Relaxed structures from a DFT study of Sn on N's site at the extrinsic stacking fault on (0001) in GaN (P63mc)

They can include metastable forms and reference structures, such as a clean host or a free molecule. Learned potentials proposed many of the starting structures, and made any amorphous part.

A guest at one site (Ga132N131Sn, charge -1), relaxed in r2SCAN:
264
Lattice="9.551 -5.5143 0 0 11.0286 0 0 0 28.5262" pbc="T T T"
N 4.776 -2.757 1.936
N 7.961 -2.758 1.936
N 0.001 0 1.939
N 3.184 0 1.939
N 6.368 -0.001 1.936
N 1.593 2.757 1.939
N 4.776 2.756 1.936
N 7.96 2.757 1.936
N 0.001 5.514 1.936
N 3.184 5.514 1.936
N 6.368 5.514 1.936
N 1.593 8.272 1.936
Ga 6.368 -3.677 2.574
Ga 1.593 -0.92 2.577
Ga 4.777 -0.92 2.577
Ga 7.96 -0.92 2.574
Ga 0 1.838 2.577
Ga 3.185 1.838 2.577
Ga 6.368 1.838 2.574
Ga 1.593 4.596 2.577
Ga 4.776 4.595 2.574
Ga 7.959 4.594 2.577
Ga 0.001 7.352 2.574
Ga 3.184 7.352 2.574
N 6.369 -3.677 4.516
N 4.779 -0.921 4.521
N 7.961 -0.92 4.516
N 0 1.838 4.521
N 3.186 1.839 4.521
N 6.368 1.837 4.516
N 1.593 4.598 4.521
N 4.776 4.595 4.516
N 7.957 4.593 4.521
N 0.001 7.353 4.516
N 3.184 7.353 4.516
N 1.593 10.108 4.521
Ga 7.957 -2.756 5.162
Ga 3.186 -0.001 5.16
Ga 6.372 0.001 5.16
Ga 9.548 0.002 5.16
Ga 1.593 2.759 5.16
Ga 4.78 2.759 5.162
Ga 7.959 2.753 5.16
Ga 3.188 5.517 5.16
Ga 6.364 5.516 5.16
Ga 1.593 8.267 5.162
Ga 4.777 8.267 5.16
Ga -0.001 11.027 5.16
N 7.954 -2.754 7.103
N 3.19 -0.004 7.101
N 6.377 0.002 7.1
N 9.545 0.006 7.1
N 7.958 2.747 7.1
N 1.593 2.763 7.101
N 4.783 2.76 7.103
N 3.192 5.521 7.1
N 6.359 5.517 7.1
N 9.546 5.511 7.101
N 1.593 8.264 7.103
N 4.779 8.262 7.1
Ga 9.547 -3.673 7.736
Ga 4.793 -0.929 7.729
Ga 3.19 1.841 7.736
Ga 1.593 4.614 7.729
Ga 7.943 4.585 7.729
Ga 1.593 10.103 7.736
Ga 7.963 -0.919 7.761
Ga 6.367 1.835 7.761
Ga 9.55 1.84 7.761
Ga 4.774 4.596 7.761
Ga 6.369 7.349 7.761
Ga 3.187 7.354 7.761
N 9.548 -3.674 9.672
N 4.816 -0.942 9.657
N 7.97 -0.921 9.705
N 3.188 1.84 9.672
N 6.362 1.83 9.705
N 9.549 1.847 9.705
N 1.593 4.64 9.657
N 4.767 4.593 9.705
N 7.921 4.572 9.657
N 6.375 7.345 9.705
N 3.188 7.361 9.705
N 1.593 10.105 9.672
Ga 3.226 -0.024 10.262
Ga 1.593 2.804 10.262
Ga 9.511 5.49 10.262
Ga 4.786 -2.759 10.356
Ga 7.967 -2.761 10.358
Ga 6.374 -0.008 10.355
Ga 4.77 2.753 10.358
Ga 7.951 2.755 10.355
Ga 0.004 5.523 10.355
Ga 3.181 5.523 10.355
Ga 6.362 5.507 10.355
Ga 1.593 8.279 10.358
N 3.261 -0.044 12.172
N 1.593 2.844 12.173
N 9.477 5.47 12.172
N 4.783 -2.76 12.301
N 7.962 -2.759 12.308
N 6.374 -0.005 12.301
N 4.775 2.756 12.308
N 7.954 2.754 12.301
N 0.002 5.521 12.301
N 3.184 5.521 12.301
N 6.363 5.509 12.301
N 1.593 8.273 12.308
Ga 1.593 0.919 12.575
Ga 7.964 -4.596 12.96
Ga 3.183 -1.835 12.96
Ga 6.368 -1.838 12.96
Ga 4.773 0.918 12.96
Ga 7.96 0.919 12.95
Ga 0.003 3.673 12.96
Ga 3.183 3.673 12.96
Ga 6.369 3.676 12.96
Ga 1.593 6.432 12.96
Ga 4.777 6.433 12.95
Ga 0.003 9.194 12.96
N 6.339 -1.821 14.916
N 9.468 -1.717 14.919
Sn 1.593 0.919 14.91
N 4.924 0.931 14.919
N 7.96 0.918 14.901
N 9.489 3.542 14.919
N 6.398 3.693 14.916
N 3.269 3.798 14.919
N 1.593 6.399 14.916
N 4.776 6.433 14.901
N 7.813 6.445 14.919
N 3.248 9.057 14.919
Ga 4.744 -0.901 15.56
Ga 7.888 -0.867 15.567
Ga 9.543 1.749 15.567
Ga 6.45 1.874 15.567
Ga 1.593 4.557 15.56
Ga 4.849 4.647 15.567
Ga 7.993 4.614 15.56
Ga 3.194 7.264 15.567
Ga 6.287 7.388 15.567
Ga 9.248 -3.502 15.694
Ga 3.489 2.013 15.694
Ga 1.592 9.758 15.694
N 6.342 -3.656 17.536
N 4.765 -0.913 17.526
N 7.929 -0.907 17.536
N 6.395 1.859 17.536
N 1.593 4.581 17.526
N 4.808 4.607 17.536
N 7.972 4.602 17.526
N 0.006 7.318 17.536
N 3.18 7.319 17.536
N 9.468 -3.628 17.659
N 3.269 1.886 17.659
N 1.593 10.012 17.659
Ga 7.894 -2.72 18.242
Ga 0.009 0.004 18.162
Ga 3.176 0.005 18.162
Ga 6.349 0.022 18.17
Ga 9.542 -0.028 18.17
Ga 1.593 2.747 18.162
Ga 4.842 2.795 18.242
Ga 7.989 2.762 18.17
Ga 3.194 5.486 18.17
Ga 6.388 5.536 18.17
Ga 1.593 8.195 18.242
Ga 4.748 8.277 18.17
N 0.001 0 20.134
N 3.184 0 20.134
N 6.361 0.009 20.131
N 9.547 -0.012 20.131
N 1.593 2.756 20.134
N 7.972 2.758 20.131
N 3.189 5.503 20.131
N 6.375 5.523 20.131
N 4.764 8.272 20.131
N 7.931 -2.741 20.182
N 4.805 2.773 20.182
N 1.593 8.238 20.182
Ga 9.547 -3.674 20.751
Ga 4.77 -0.916 20.762
Ga 7.949 -0.907 20.779
Ga 3.19 1.841 20.751
Ga 6.385 1.841 20.779
Ga 9.546 1.822 20.779
Ga 1.593 4.587 20.762
Ga 4.787 4.608 20.779
Ga 7.967 4.599 20.762
Ga 3.19 7.336 20.779
Ga 6.352 7.355 20.779
Ga 1.593 10.103 20.751
N 4.777 -0.92 22.719
N 7.958 -0.914 22.73
N -0.001 1.839 22.714
N 3.186 1.839 22.714
N 6.374 1.836 22.73
N 9.548 1.833 22.73
N 1.593 4.596 22.719
N 4.778 4.601 22.73
N 7.959 4.594 22.719
N 3.189 7.347 22.73
N 6.362 7.351 22.73
N 1.593 10.107 22.714
Ga 7.96 -2.758 23.345
Ga 0.003 0.001 23.342
Ga 3.183 0.001 23.342
Ga 1.593 2.754 23.342
Ga 4.776 2.757 23.345
Ga 1.593 8.271 23.345
Ga 4.775 -2.755 23.357
Ga 6.365 0 23.357
Ga 7.962 2.759 23.357
Ga 0.002 5.511 23.357
Ga 3.183 5.511 23.357
Ga 6.371 5.514 23.357
N 4.776 -2.756 25.307
N 7.96 -2.758 25.299
N 0.001 0 25.297
N 3.184 0 25.297
N 6.367 -0.001 25.307
N 1.593 2.756 25.297
N 4.776 2.757 25.299
N 7.961 2.758 25.307
N 0.001 5.513 25.307
N 3.184 5.513 25.307
N 6.369 5.514 25.307
N 1.593 8.271 25.299
Ga 6.369 -3.676 25.934
Ga 1.593 -0.919 25.93
Ga 4.774 -0.918 25.935
Ga 7.959 -0.921 25.934
Ga 0.001 1.837 25.93
Ga 3.184 1.837 25.93
Ga 6.367 1.839 25.934
Ga 1.593 4.592 25.935
Ga 4.777 4.594 25.934
Ga 7.963 4.596 25.935
Ga 0.002 7.352 25.934
Ga 3.183 7.352 25.934
N 6.368 -3.676 27.883
N 1.593 -0.919 27.88
N 4.775 -0.919 27.883
N 7.96 -0.92 27.883
N 0.001 1.837 27.88
N 3.184 1.837 27.88
N 6.368 1.838 27.883
N 1.593 4.593 27.883
N 4.776 4.594 27.883
N 7.961 4.596 27.883
N 0.001 7.352 27.883
N 3.184 7.352 27.883
Ga 4.776 -2.757 28.517
Ga 7.961 -2.758 28.517
Ga 0.002 0 28.518
Ga 3.184 0 28.518
Ga 6.368 0 28.517
Ga 1.593 2.756 28.518
Ga 4.775 2.756 28.517
Ga 7.96 2.757 28.517
Ga 0.001 5.514 28.517
Ga 3.184 5.514 28.517
Ga 6.368 5.514 28.517
Ga 1.593 8.272 28.517

A guest at one site (Ga132N131Sn, charge -1), relaxed in r2SCAN:
264
Lattice="9.551 -5.5143 0 0 11.0286 0 0 0 28.5262" pbc="T T T"
N 4.774 -2.757 1.922
N 7.959 -2.756 1.928
N 0 0 1.93
N 3.185 -0.001 1.928
N 6.367 0 1.924
N 1.592 2.758 1.928
N 4.777 2.758 1.922
N 7.958 2.756 1.928
N 0 5.512 1.922
N 3.184 5.514 1.924
N 6.366 5.513 1.928
N 1.593 8.271 1.928
Ga 6.364 -3.675 2.563
Ga 1.593 -0.92 2.571
Ga 4.779 -0.921 2.569
Ga 7.959 -0.916 2.569
Ga 0 1.839 2.571
Ga 3.187 1.84 2.563
Ga 6.364 1.836 2.569
Ga 1.592 4.599 2.569
Ga 4.772 4.593 2.569
Ga 7.958 4.594 2.571
Ga 0 7.349 2.563
Ga 3.187 7.35 2.569
N 6.36 -3.672 4.501
N 1.596 -0.921 4.514
N 4.782 -0.923 4.509
N 7.959 -0.911 4.509
N 0 1.843 4.514
N 3.191 1.842 4.501
N 6.361 1.834 4.509
N 1.592 4.603 4.509
N 4.769 4.592 4.509
N 7.955 4.593 4.514
N 0 7.345 4.501
N 3.19 7.348 4.509
Ga 7.947 -2.75 5.143
Ga 3.196 0.007 5.143
Ga 7.959 2.743 5.143
Ga 1.604 2.765 5.143
Ga 6.355 5.521 5.143
Ga 1.592 8.257 5.143
Ga 4.774 -2.756 5.167
Ga 0 0 5.154
Ga 6.367 0 5.168
Ga 4.777 2.758 5.167
Ga 0 5.513 5.167
Ga 3.184 5.514 5.168
N 4.771 -2.754 7.11
N 7.933 -2.742 7.074
N 0 0 7.101
N 3.209 0.015 7.074
N 6.367 0 7.11
N 7.959 2.728 7.074
N 1.617 2.773 7.074
N 4.78 2.76 7.11
N 0 5.509 7.11
N 3.184 5.515 7.11
N 6.341 5.529 7.074
N 1.592 8.242 7.074
Ga 1.638 -0.945 7.673
Ga 0 1.891 7.673
Ga 7.913 4.569 7.673
Ga 6.365 -3.675 7.76
Ga 4.778 -0.917 7.766
Ga 7.957 -0.917 7.766
Ga 3.186 1.84 7.76
Ga 6.367 1.836 7.766
Ga 1.594 4.597 7.766
Ga 4.773 4.597 7.766
Ga 3.184 7.35 7.766
Ga 0 7.35 7.76
N 1.673 -0.966 9.582
N 0 1.932 9.582
N 7.878 4.549 9.582
N 6.367 -3.676 9.709
N 4.781 -0.919 9.708
N 7.956 -0.914 9.708
N 3.184 1.839 9.709
N 6.364 1.833 9.708
N 1.594 4.601 9.708
N 4.77 4.595 9.708
N 3.187 7.348 9.708
N 0 7.352 9.709
Ga 0 0 9.965
Ga 4.771 -2.754 10.361
Ga 7.96 -2.761 10.366
Ga 3.18 0.002 10.366
Ga 6.367 0 10.358
Ga 1.591 2.753 10.366
Ga 4.779 2.76 10.361
Ga 7.962 2.76 10.366
Ga 0 5.51 10.361
Ga 3.184 5.515 10.358
Ga 6.371 5.516 10.366
Ga 1.588 8.274 10.366
N 4.744 -2.739 12.318
N 7.874 -2.637 12.324
Sn 0 0.001 12.303
N 3.331 0.014 12.324
N 6.367 0 12.307
N 7.898 2.623 12.324
N 4.807 2.775 12.318
N 1.677 2.878 12.324
N 0 5.479 12.318
N 3.183 5.515 12.307
N 6.22 5.529 12.324
N 1.652 8.138 12.324
Ga 3.149 -1.818 12.963
Ga 6.294 -1.786 12.972
Ga 7.951 0.83 12.972
Ga 4.857 0.957 12.972
Ga 0 3.637 12.963
Ga 3.257 3.728 12.972
Ga 6.401 3.696 12.963
Ga 1.6 6.345 12.972
Ga 4.694 6.471 12.972
Ga 7.658 -4.422 13.101
Ga 1.893 1.093 13.101
Ga -0.001 8.844 13.101
N 3.169 -1.83 14.928
N 6.335 -1.826 14.941
N 4.802 0.941 14.941
N 7.964 0.885 14.941
N 0 3.66 14.928
N 3.215 3.689 14.941
N 6.381 3.684 14.928
N 1.586 6.4 14.941
N 4.749 6.455 14.941
N 7.875 -4.546 15.065
N 1.676 0.968 15.065
N 0 9.093 15.065
Ga 6.302 -3.638 15.647
Ga 1.582 -0.914 15.569
Ga 4.754 -0.898 15.57
Ga 7.952 -0.948 15.57
Ga 0 1.828 15.569
Ga 6.396 1.847 15.57
Ga 3.249 1.876 15.647
Ga 1.599 4.566 15.57
Ga 4.797 4.616 15.57
Ga 7.968 4.601 15.569
Ga 0 7.277 15.647
Ga 3.155 7.361 15.57
N 1.593 -0.92 17.545
N 4.766 -0.91 17.534
N 7.956 -0.932 17.533
N 0 1.839 17.545
N 6.379 1.842 17.534
N 1.595 4.583 17.534
N 4.785 4.604 17.534
N 7.958 4.595 17.545
N 3.171 7.356 17.534
N 6.336 -3.658 17.59
N 3.215 1.856 17.59
N 0 7.316 17.59
Ga 7.956 -2.764 18.177
Ga 4.749 -2.742 18.189
Ga 0 0 18.17
Ga 3.179 0.006 18.177
Ga 6.367 0 18.163
Ga 1.594 2.75 18.177
Ga 4.802 2.772 18.19
Ga 7.966 2.758 18.177
Ga 0 5.484 18.189
Ga 3.183 5.514 18.163
Ga 6.372 5.52 18.177
Ga 1.584 8.273 18.177
N 4.765 -2.751 20.139
N 7.958 -2.759 20.132
N 0 0 20.129
N 3.183 0.001 20.132
N 6.367 0 20.121
N 1.592 2.756 20.132
N 4.786 2.763 20.139
N 7.96 2.757 20.132
N 0 5.502 20.139
N 3.183 5.514 20.121
N 6.368 5.516 20.132
N 1.59 8.271 20.132
Ga 6.363 -3.674 20.755
Ga 1.591 -0.919 20.758
Ga 4.774 -0.914 20.761
Ga 7.955 -0.923 20.761
Ga 0 1.837 20.758
Ga 3.188 1.84 20.755
Ga 6.372 1.836 20.761
Ga 1.596 4.591 20.761
Ga 4.777 4.6 20.761
Ga 7.96 4.596 20.758
Ga 0 7.347 20.755
Ga 3.178 7.351 20.761
N 6.366 -3.676 22.708
N 1.591 -0.919 22.71
N 4.776 -0.917 22.712
N 7.957 -0.92 22.712
N 0 1.838 22.71
N 3.185 1.839 22.708
N 6.369 1.837 22.712
N 1.593 4.594 22.712
N 4.775 4.597 22.712
N 7.959 4.595 22.71
N 0 7.351 22.708
N 3.182 7.351 22.712
Ga 4.775 -2.757 23.34
Ga 7.958 -2.759 23.341
Ga 0 0 23.342
Ga 3.183 0.001 23.341
Ga 6.367 0 23.344
Ga 1.592 2.756 23.341
Ga 4.776 2.757 23.34
Ga 7.96 2.757 23.341
Ga 0 5.513 23.34
Ga 3.183 5.514 23.344
Ga 6.368 5.515 23.341
Ga 1.59 8.271 23.341
N 4.775 -2.757 25.29
N 7.959 -2.758 25.29
N 0 0 25.291
N 3.183 0 25.29
N 6.367 0 25.292
N 1.592 2.756 25.29
N 4.775 2.757 25.29
N 7.96 2.757 25.29
N 0 5.514 25.29
N 3.183 5.514 25.292
N 6.368 5.514 25.29
N 1.591 8.272 25.29
Ga 6.367 -3.676 25.925
Ga 1.591 -0.919 25.926
Ga 4.775 -0.919 25.924
Ga 7.959 -0.92 25.924
Ga 0 1.838 25.926
Ga 3.184 1.838 25.925
Ga 6.368 1.838 25.924
Ga 1.592 4.594 25.924
Ga 4.776 4.595 25.924
Ga 7.959 4.595 25.926
Ga 0 7.352 25.925
Ga 3.183 7.353 25.924
N 6.367 -3.677 27.871
N 1.591 -0.919 27.872
N 4.775 -0.919 27.87
N 7.959 -0.92 27.87
N 0 1.838 27.872
N 3.183 1.838 27.871
N 6.368 1.838 27.87
N 1.592 4.594 27.87
N 4.776 4.595 27.87
N 7.959 4.595 27.872
N 0 7.352 27.871
N 3.183 7.352 27.87
Ga 4.775 -2.757 28.507
Ga 7.959 -2.757 28.51
Ga 0 0 28.512
Ga 3.184 -0.001 28.51
Ga 6.367 0 28.508
Ga 1.591 2.757 28.51
Ga 4.776 2.757 28.507
Ga 7.959 2.757 28.51
Ga 0 5.513 28.507
Ga 3.184 5.514 28.508
Ga 6.367 5.514 28.51
Ga 1.592 8.271 28.51

A guest at one site (Ga132N131Sn, charge -1), relaxed in r2SCAN:
264
Lattice="9.551 -5.5143 0 0 11.0286 0 0 0 28.5262" pbc="T T T"
Ga 4.776 -2.756 0.002
Ga 7.962 -2.759 0.002
Ga 0.003 0 -0.002
Ga 3.184 0.001 -0.003
Ga 6.366 0 -0.002
Ga 1.594 2.756 -0.003
Ga 4.775 2.756 -0.003
Ga 7.958 2.755 0.002
Ga 0.002 5.513 0.002
Ga 3.184 5.511 -0.002
Ga 6.366 5.513 0.002
Ga 1.593 8.273 0.002
N 4.776 -2.757 1.95
N 7.961 -2.758 1.95
N 0.001 0 1.948
N 3.184 0 1.947
N 6.368 0 1.948
N 1.593 2.756 1.947
N 4.776 2.756 1.947
N 7.959 2.756 1.95
N 0.002 5.513 1.95
N 3.184 5.513 1.948
N 6.367 5.513 1.95
N 1.592 8.272 1.95
Ga 6.368 -3.677 2.583
Ga 1.593 -0.919 2.584
Ga 4.776 -0.919 2.584
Ga 7.96 -0.92 2.583
Ga 0.001 1.837 2.584
Ga 3.184 1.837 2.583
Ga 6.367 1.837 2.584
Ga 1.593 4.594 2.584
Ga 4.776 4.594 2.584
Ga 7.96 4.595 2.583
Ga 0.001 7.352 2.583
Ga 3.184 7.352 2.583
N 6.368 -3.677 4.528
N 1.592 -0.919 4.53
N 4.777 -0.919 4.53
N 7.961 -0.92 4.529
N 0.001 1.837 4.53
N 3.184 1.837 4.53
N 6.368 1.837 4.53
N 1.593 4.595 4.53
N 4.776 4.595 4.53
N 7.959 4.594 4.529
N 0.001 7.352 4.528
N 3.184 7.352 4.529
Ga 4.777 -2.758 5.167
Ga 7.959 -2.759 5.167
Ga 3.184 -0.001 5.168
Ga 6.369 -0.001 5.169
Ga 1.592 2.757 5.168
Ga 4.777 2.757 5.168
Ga 7.961 2.756 5.167
Ga 0.001 5.515 5.167
Ga 3.184 5.515 5.169
Ga 6.368 5.515 5.167
Ga 1.591 8.27 5.167
Ga 0 11.027 5.169
N 4.779 -2.758 7.11
N 7.958 -2.76 7.11
N 3.184 -0.002 7.111
N 6.372 -0.003 7.112
N 1.591 2.757 7.111
N 4.778 2.757 7.111
N 7.962 2.754 7.11
N 0.002 5.517 7.11
N 3.184 5.518 7.112
N 6.367 5.517 7.11
N 9.548 5.511 7.112
N 1.589 8.27 7.11
Ga 3.184 1.837 7.749
Ga 6.368 -3.677 7.763
Ga 9.549 -3.678 7.751
Ga 4.778 -0.922 7.751
Ga 7.967 -0.924 7.752
Ga 6.371 1.837 7.751
Ga 1.592 4.598 7.751
Ga 4.777 4.598 7.751
Ga 7.953 4.591 7.752
Ga 0.001 7.352 7.763
Ga 3.184 7.36 7.752
Ga 1.59 10.107 7.751
N 6.368 -3.677 9.709
N 9.548 -3.682 9.691
N 4.782 -0.921 9.691
N 7.978 -0.93 9.691
N 3.184 1.838 9.689
N 6.372 1.833 9.691
N 1.595 4.601 9.691
N 4.774 4.601 9.691
N 7.942 4.584 9.691
N 0.001 7.352 9.709
N 3.184 7.372 9.691
N 1.586 10.108 9.691
Ga 3.184 -0.005 10.323
Ga 6.387 -0.012 10.318
Ga 1.588 2.759 10.323
Ga 4.78 2.759 10.323
Ga 3.184 5.536 10.318
Ga 9.533 5.503 10.318
Ga 4.778 -2.752 10.355
Ga 7.964 -2.762 10.355
Ga 7.955 2.752 10.355
Ga 0.007 5.512 10.355
Ga 6.362 5.512 10.355
Ga 1.591 8.277 10.355
N 6.409 -0.024 12.246
N 9.511 5.49 12.246
N 3.184 5.561 12.246
N 7.968 -2.766 12.301
N 4.779 -2.747 12.301
N 3.184 -0.005 12.261
N 7.952 2.749 12.301
N 1.589 2.759 12.261
N 4.78 2.759 12.261
N 0.012 5.51 12.301
N 6.357 5.51 12.301
N 1.59 8.282 12.301
Ga 1.549 0.893 12.851
Ga 4.82 0.893 12.851
Ga 3.184 3.726 12.851
Ga 3.184 -1.83 12.956
Ga 6.379 -1.84 12.952
Ga 7.966 0.91 12.952
Ga 0.009 3.671 12.956
Ga 6.36 3.671 12.956
Ga 9.541 3.674 12.952
Ga 1.597 6.443 12.952
Ga 4.772 6.443 12.952
Ga 7.953 6.424 12.952
N 1.514 0.873 14.76
N 4.854 0.873 14.76
N 3.184 3.766 14.76
N 3.184 -1.835 14.908
N 6.377 -1.84 14.897
N 7.966 0.912 14.897
N 0.004 3.673 14.908
N 6.364 3.673 14.908
N 9.543 3.674 14.897
N 1.595 6.441 14.897
N 4.773 6.441 14.897
N 7.954 6.426 14.897
Ga 3.184 1.837 15.143
Ga 6.368 -3.677 15.544
Ga 0.001 7.352 15.544
Ga 1.592 -0.914 15.556
Ga 4.776 -0.914 15.556
Ga 7.96 -0.92 15.562
Ga 0.005 1.834 15.556
Ga 6.364 1.834 15.556
Ga 1.597 4.592 15.556
Ga 4.771 4.592 15.556
Ga 7.959 4.594 15.562
Ga 3.184 7.352 15.562
N 6.368 -3.676 17.492
N 9.404 -3.671 17.514
N 4.845 -1.05 17.514
N 7.934 -0.905 17.521
Sn 3.184 1.838 17.471
N 6.516 1.843 17.514
N 7.986 4.61 17.521
N 1.514 4.719 17.514
N 4.855 4.72 17.514
N 3.184 7.322 17.521
N 0.001 7.351 17.492
N 1.523 9.978 17.514
Ga 7.879 -2.729 18.166
Ga 0.03 0.017 18.17
Ga 6.338 0.017 18.17
Ga 9.486 0.055 18.165
Ga 8.041 2.785 18.165
Ga 3.184 5.479 18.17
Ga 6.433 5.57 18.165
Ga 1.577 8.186 18.166
Ga 4.791 8.187 18.165
Ga 3.184 -0.349 18.275
Ga 1.29 2.93 18.275
Ga 5.078 2.931 18.275
N 7.939 -2.75 20.132
N 0.007 0.003 20.137
N 6.361 0.003 20.137
N 9.534 0.013 20.131
N 7.98 2.764 20.131
N 3.184 5.506 20.137
N 6.385 5.528 20.131
N 1.589 8.249 20.131
N 4.779 8.249 20.131
N 3.184 -0.096 20.234
N 1.51 2.804 20.233
N 4.858 2.804 20.234
Ga 3.184 1.837 20.656
Ga 6.368 -3.677 20.78
Ga 9.516 -3.682 20.804
Ga 4.799 -0.948 20.804
Ga 7.955 -0.917 20.767
Ga 6.404 1.832 20.804
Ga 1.579 4.628 20.804
Ga 4.789 4.628 20.804
Ga 7.965 4.598 20.767
Ga 3.184 7.346 20.767
Ga 0.001 7.352 20.78
Ga 1.57 10.08 20.804
N 6.368 -3.677 22.735
N 7.963 -0.922 22.728
N 3.184 1.837 22.674
N 7.956 4.593 22.728
N 0.001 7.352 22.735
N 3.184 7.356 22.728
N 9.535 -3.686 22.753
N 4.793 -0.93 22.753
N 6.385 1.828 22.753
N 1.592 4.614 22.753
N 4.776 4.614 22.753
N 1.576 10.099 22.753
Ga 3.184 0.007 23.328
Ga 1.599 2.753 23.328
Ga 4.769 2.753 23.328
Ga 7.955 -2.755 23.37
Ga 6.377 -0.006 23.374
Ga 9.547 0.002 23.37
Ga 7.964 2.76 23.37
Ga 3.184 5.524 23.374
Ga 6.373 5.516 23.37
Ga 9.543 5.509 23.374
Ga 1.593 8.265 23.37
Ga 4.776 8.265 23.37
N 7.957 -2.755 25.321
N 3.184 0.001 25.296
N 6.37 -0.002 25.324
N 9.548 0 25.321
N 1.594 2.756 25.296
N 4.775 2.756 25.296
N 7.963 2.759 25.321
N 3.184 5.516 25.324
N 6.372 5.515 25.321
N 9.549 5.512 25.324
N 1.593 8.267 25.321
N 4.775 8.267 25.321
Ga 1.597 -0.918 25.937
Ga 4.772 -0.918 25.937
Ga 0.004 1.84 25.938
Ga 3.184 1.837 25.929
Ga 6.364 1.84 25.937
Ga 1.592 4.59 25.938
Ga 4.777 4.59 25.937
Ga 6.368 -3.677 25.95
Ga 7.959 -0.919 25.953
Ga 7.96 4.595 25.953
Ga 0.001 7.352 25.95
Ga 3.184 7.351 25.953
N 6.368 -3.677 27.9
N 1.594 -0.919 27.891
N 4.775 -0.919 27.892
N 7.96 -0.92 27.901
N 0.002 1.839 27.892
N 3.184 1.837 27.886
N 6.367 1.839 27.892
N 1.592 4.593 27.892
N 4.777 4.593 27.892
N 7.96 4.595 27.901
N 0.001 7.352 27.9
N 3.184 7.352 27.901
